Relaxed surfaces of KTiTe2 (R-3m)

Miller indices refer to the conventional cell with roughly a = 4.2 Å, c = 24.5 Å. A slab's termination, or an adsorbate's site, needn't be the most stable one. Unless it was free, the lattice is the bulk crystal's, which may come from another functional.

A (10-14) slab (8 K, 16 Te and 8 Ti atoms), relaxed in r2SCAN+rVV10:
32
Lattice="4.1211 0 0 0 18.7531 0 0 0 25.241" pbc="T T F"
Te 2.061 2.823 7.637
Te 2.061 12.199 7.637
K 0 9.305 7.715
K 0 18.682 7.715
Te 2.061 6.507 8.157
Te 2.061 15.884 8.157
Ti 0 4.579 8.446
Ti 0 13.956 8.446
K 2.061 1.695 10.865
K 2.061 11.071 10.865
Ti 2.061 6.416 10.98
Ti 2.061 15.792 10.98
Te 0 4.449 11.118
Te 0 13.826 11.118
Te 0 8.349 11.274
Te 0 17.726 11.274
Te 2.061 6.461 13.967
Te 2.061 15.838 13.967
Te 2.061 0.984 14.123
Te 2.061 10.361 14.123
Ti 0 8.395 14.261
Ti 0 17.771 14.261
K 0 3.739 14.376
K 0 13.116 14.376
Ti 2.061 0.854 16.795
Ti 2.061 10.231 16.795
Te 0 8.303 17.084
Te 0 17.68 17.084
K 2.061 5.505 17.526
K 2.061 14.882 17.526
Te 0 2.611 17.604
Te 0 11.988 17.604

A (1 0 -1 10) slab (12 K, 24 Te and 12 Ti atoms), relaxed in r2SCAN+rVV10:
48
Lattice="4.1211 0 0 0 28.7613 0 0 0 26.8483" pbc="T T F"
K 2.061 12.717 7.51
K 2.061 27.097 7.51
Te 2.061 9.389 7.841
Te 2.061 23.769 7.841
Te 2.061 5.806 8.802
Te 2.061 20.187 8.802
Ti 0 7.758 8.88
Ti 0 22.139 8.88
Te 0 12.299 10.044
Te 0 26.679 10.044
K 0 3.313 10.175
K 0 17.693 10.175
Ti 2.061 10.347 10.488
Ti 2.061 24.728 10.488
Te 0 8.641 11.415
Te 0 23.022 11.415
Te 2.061 0.929 11.596
Te 2.061 15.309 11.596
K 2.061 6.055 12.23
K 2.061 20.436 12.23
Ti 0 13.674 12.631
Ti 0 28.054 12.631
Te 2.061 11.74 13.121
Te 2.061 26.121 13.121
Te 0 3.786 13.727
Te 0 18.166 13.727
Ti 2.061 1.852 14.217
Ti 2.061 16.233 14.217
K 0 9.471 14.619
K 0 23.851 14.619
Te 0 0.216 15.252
Te 0 14.597 15.252
Te 2.061 6.884 15.433
Te 2.061 21.265 15.433
Ti 0 5.179 16.36
Ti 0 19.559 16.36
K 2.061 12.213 16.673
K 2.061 26.594 16.673
Te 2.061 3.227 16.804
Te 2.061 17.608 16.804
Ti 2.061 7.767 17.968
Te 0 9.719 18.046
Ti 2.061 22.148 17.968
Te 0 24.1 18.046
Te 0 6.137 19.007
Te 0 20.518 19.007
K 0 2.809 19.339
K 0 17.19 19.339

A (11-20) slab (12 K, 24 Te and 12 Ti atoms), relaxed in r2SCAN+rVV10 with the first 16 atoms held:
48
Lattice="7.1379 0 0 -2.3793 16.1586 0 0 0 25.8627" pbc="T T F"
K 3.569 0 11.901
Te 5.948 2.468 11.901
Ti 1.19 4.04 11.901
Te 3.569 5.611 11.901
K -1.19 8.079 11.901
Te 1.19 10.548 11.901
Ti 3.569 12.119 11.901
Te -1.19 13.69 11.901
K 0 0 13.962
Te 2.379 2.468 13.962
Ti 4.759 4.04 13.962
Te 0 5.611 13.962
K 2.379 8.079 13.962
Te 4.759 10.548 13.962
Ti 0 12.119 13.962
Te 2.379 13.69 13.962
K 3.569 0 7.306
K -1.19 8.079 7.306
Te 6.236 2.682 7.558
Te 3.281 5.397 7.558
Te 1.477 10.762 7.558
Te -1.477 13.476 7.558
Ti 1.19 4.04 8.465
Ti 3.569 12.119 8.465
K 0 0 9.628
K 2.379 8.079 9.628
Ti 4.759 4.04 9.716
Ti 0 12.119 9.716
Te 2.489 2.303 9.94
Te -0.11 5.776 9.94
Te 4.869 10.382 9.94
Te 2.269 13.855 9.94
Te 6.058 2.303 15.923
Te 3.459 5.776 15.923
Te 1.3 10.382 15.923
Te -1.3 13.855 15.923
Ti 1.19 4.04 16.147
Ti 3.569 12.119 16.147
K 3.569 0 16.235
K -1.19 8.079 16.235
Ti 4.759 4.04 17.397
Ti 0 12.119 17.397
Te 2.667 2.682 18.305
Te -0.288 5.397 18.305
Te 5.046 10.762 18.305
Te 2.091 13.476 18.305
K 0 0 18.557
K 2.379 8.079 18.557

A (11-23) slab (12 K, 24 Te and 12 Ti atoms, net moment 0.1 μB), relaxed in r2SCAN+rVV10 with the first 18 atoms held:
48
Lattice="7.1379 0 0 -2.3793 16.6758 0 0 0 27.5398" pbc="T T F"
K 5.948 7.319 11.773
K 4.759 15.657 11.773
Te 2.379 1.373 12.383
Te 1.19 9.711 12.383
Ti 4.759 2.896 12.772
Ti 3.569 11.234 12.772
Te 0 4.418 13.16
Te -1.19 12.756 13.16
K 2.379 6.81 13.77
K 1.19 15.148 13.77
Te 5.948 0.864 14.38
Te 4.759 9.202 14.38
Ti 1.19 2.387 14.768
Ti 0 10.725 14.768
Te 3.569 3.909 15.156
Te 2.379 12.247 15.156
K 5.948 6.301 15.767
K 4.759 14.639 15.767
K 6.862 1.384 7.271
Te 2.787 2.556 8.205
Te 1.139 11.458 8.268
Te 4.611 14.467 8.333
Te -0.269 5.186 8.881
K 1.058 15.736 9.02
K 2.163 8.095 9.166
Ti 3.363 12.396 9.312
Ti 4.763 3.731 9.507
Te 4.839 10.372 10.295
Te 6.012 1.686 10.542
Ti 1.265 3.375 10.695
Ti 0.21 11.689 10.894
Te 3.436 5.094 11.292
Te 2.289 13.43 11.445
Te 1.28 8.528 16.094
Te 2.512 0.189 16.247
Ti 3.359 10.269 16.646
Ti 4.683 1.907 16.845
Te -0.064 3.597 16.998
Te -1.27 11.586 17.245
Ti 1.185 1.552 18.033
Ti 0.206 9.562 18.228
K 1.406 13.864 18.374
K 2.511 6.223 18.519
Te 6.217 0.097 18.659
Te -1.042 7.491 19.207
Te 3.162 2.727 19.335
Te 2.43 10.501 19.271
K 6.225 3.898 20.269
